Relaxed point defects in Y3As2Te (P-3m1)

Each is one defect in a periodic cell, named by the atoms that it adds and removes. Nearby atoms may have rearranged, and its site needn't be the most stable one. Unless it was free, the lattice is the bulk crystal's, which may come from another functional.

One interstitial Ne atom (As24NeTe12Y36), relaxed in r2SCAN+rVV10 with the lattice free:
73
Lattice="0 0 10.3948 12.5159 7.2261 0 -12.5159 7.2261 0" pbc="T T T"
Y -6.245 3.614 0.004
Y -4.156 7.232 0.004
Y 0.005 7.241 0.004
Y 4.183 7.241 0.004
Y 8.343 7.232 0.004
Y -2.084 10.84 0.004
As 2.094 1.211 1.567
As -2.083 1.207 1.654
As -8.33 4.823 1.654
As -4.149 4.816 1.657
As 0.009 4.831 1.654
As 4.178 4.831 1.654
As 8.336 4.816 1.657
As -6.246 8.433 1.654
As -2.078 8.438 1.668
As 6.266 8.438 1.668
As 2.094 8.455 1.657
As 0.002 12.049 1.654
Y -0.038 2.442 3.125
Y 4.225 2.442 3.125
Y -6.218 6.01 3.149
Y 10.406 6.01 3.149
Y 2.094 6.066 3.149
Y 2.094 13.202 3.125
Y -4.163 2.411 3.169
Y -2.074 6.03 3.169
Y 6.261 6.03 3.169
Y -4.165 9.637 3.169
Y 0.004 9.645 3.169
Y 4.183 9.645 3.169
Ne 2.094 1.211 4.325
Te -6.236 3.608 5.197
Te -2.073 3.617 5.197
Te 6.26 3.617 5.197
Te -4.146 7.227 5.197
Te 8.334 7.227 5.197
Te 0.004 7.252 5.197
Te 4.183 7.252 5.197
Te -2.093 10.834 5.197
Te 2.094 10.853 5.197
Te 2.094 3.813 5.251
Te -8.169 7.137 5.251
Te 12.357 7.137 5.251
Y 2.094 1.211 7.236
Y -4.16 4.822 7.227
Y 8.347 4.822 7.227
Y -0.008 4.851 7.245
Y 4.195 4.851 7.245
Y -6.219 8.438 7.245
Y -2.078 8.438 7.23
Y 2.094 8.442 7.227
Y 6.266 8.438 7.23
Y 10.407 8.438 7.245
Y -0.008 12.024 7.245
Y 4.195 12.024 7.245
As -4.174 2.419 8.739
As 0.007 2.416 8.714
As 4.181 2.416 8.714
As -10.422 6.028 8.714
As -6.237 6.021 8.738
As -2.086 6.035 8.739
As 2.094 6.044 8.738
As 6.273 6.035 8.739
As 10.424 6.021 8.738
As -4.155 9.645 8.739
As 0.006 9.632 8.739
As 4.181 9.632 8.739
Y -0.001 0.002 10.376
Y -2.081 3.622 10.387
Y 2.094 3.63 10.376
Y 6.268 3.622 10.387
Y -8.328 7.228 10.376
Y 2.094 10.843 10.387
